Relaxed surfaces of PbLa3Sb4S8Se4 (P1)

Miller indices refer to the conventional cell with roughly a = 12.1 Å, b = 4.0 Å, c = 10.7 Å, alpha = 89.6°, beta = 90.0°, gamma = 90.2°. A slab's termination, or an adsorbate's site, needn't be the most stable one. Unless it was free, the lattice is the bulk crystal's, which may come from another functional.

A (100) slab (6 La, 2 Pb, 16 S, 8 Sb and 8 Se atoms), relaxed in r2SCAN+rVV10 with the first 16 atoms held:
40
Lattice="7.9956 0 0 0.0006 10.6292 0 0 0 27.7111" pbc="T T F"
S 2.024 2.243 11.662
S 6.022 2.243 11.662
La 0.007 0.085 12.019
La 4.005 0.085 12.019
S 3.951 4.955 12.727
S 7.949 4.955 12.727
Sb 2.286 3.382 13.836
Sb 6.284 3.382 13.836
S 1.994 9.502 13.78
S 5.992 9.502 13.78
Sb 3.977 7.614 14.643
Sb 7.975 7.614 14.643
S 3.987 1.585 14.654
S 7.985 1.585 14.654
Se 1.992 6.027 15.642
Se 5.99 6.027 15.642
Se 1.935 6.782 7.796
Se 5.92 6.758 7.825
Sb 1.936 2.143 8.244
Sb 3.887 8.318 8.582
Se 0.005 3.731 8.796
Se 3.897 3.735 8.766
Sb 7.708 8.539 8.792
S 1.974 10.591 9.711
S 6.155 10.312 9.773
La 1.969 5.278 10.528
La 5.957 5.216 10.593
S 3.939 7.533 10.878
S 7.962 7.477 10.939
La 5.99 0.184 16.467
La 1.991 0.4 16.584
S 0.053 8.843 16.738
S 3.925 8.843 16.738
Se 5.984 3.393 17.531
Se 1.992 3.322 17.897
Pb 0.093 5.335 17.887
Pb 3.886 5.342 17.892
S 4.174 0.499 18.735
S 7.79 0.5 18.735
Sb 5.982 1.829 19.614

A (10-1) slab (6 La, 2 Pb, 16 S, 8 Sb and 8 Se atoms), relaxed in r2SCAN+rVV10 with the first 21 atoms held:
40
Lattice="3.9978 0 0 -0.003 16.1958 0 0 0 32.629" pbc="T T F"
Se 1.982 4.56 12.443
S 3.982 7.867 13.09
Se 1.972 0.28 13.644
Pb 3.971 2.761 13.699
La 0.002 10.831 13.729
Sb 3.915 14.671 14.375
S 2.016 12.772 14.844
Sb 2.281 7.28 14.975
S 2.019 9.659 15.575
Se 1.987 4.17 15.742
S 3.946 7.057 16.887
S 3.979 1.453 17.108
S 3.912 14.555 17.527
Sb 3.973 3.856 17.591
Sb 2.161 12.703 17.935
La 1.973 8.368 18.603
La 1.981 0.321 18.838
Se 3.961 10.74 18.777
S 1.989 3.241 19.574
S 3.97 6.695 19.998
Se 1.98 13.669 20.365
Se 1.988 12.921 8.771
S 3.994 9.118 9.139
S 0.048 5.736 9.579
Sb 1.66 3.865 10.009
Sb 3.981 11.445 9.97
Se 0.024 1.557 10.53
La 2.009 7.707 10.782
La 2.026 15.486 10.825
S 1.993 10.464 11.727
S 0.02 13.814 11.986
S 3.983 0.772 20.917
Se 1.985 9.384 21.546
Pb 0.05 11.809 21.456
La 3.971 3.686 21.704
Sb 0.26 7.457 22.301
Sb 2.118 0.061 22.715
S 1.909 5.566 22.822
S 2.007 2.338 23.44
S 0.056 15.112 23.801

A (101) slab (6 La, 2 Pb, 16 S, 8 Sb and 8 Se atoms), relaxed in r2SCAN+rVV10 with the first 19 atoms held:
40
Lattice="3.9978 0 0 -0.0018 15.9729 0 0 0 32.1657" pbc="T T F"
S 3.986 14.548 12.463
La 1.984 12.333 12.644
La 1.978 4.107 12.665
Sb 2.286 0.37 13.285
S 3.952 2.239 13.748
Sb 3.921 7.673 13.909
S 3.918 10.785 14.424
S 3.975 5.279 14.501
Se 1.986 13.488 15.662
S 2.022 7.897 15.853
Sb 2.167 10.955 16.313
Se 1.992 0.738 16.467
Sb 3.978 2.532 17.012
La 0.008 6.545 17.637
Pb 3.975 14.505 17.606
S 1.994 4.421 17.873
Se 3.967 11.541 18.367
S 2.025 8.228 19.033
S 3.985 1.748 19.335
Se 1.986 9.306 8.376
S 2.065 1.227 8.934
Sb 3.986 11.022 8.928
S 1.972 13.292 9.745
La 3.988 15.265 9.77
Pb 3.955 7.01 9.927
Se 3.939 4.339 10.454
S 1.518 1.45 10.919
S 3.978 10.677 11.337
Se 1.982 7.273 11.988
Se 1.965 14.137 19.983
S 0.001 5.618 20.4
La 1.993 3.409 20.599
La 1.97 11.002 20.661
Sb 2.37 7.365 21.31
Sb 3.968 14.567 21.682
S 3.94 9.211 21.882
S 3.964 12.306 22.444
S 1.97 0.578 23.042
Se 3.984 3.741 22.97
Sb 3.971 1.619 24.269
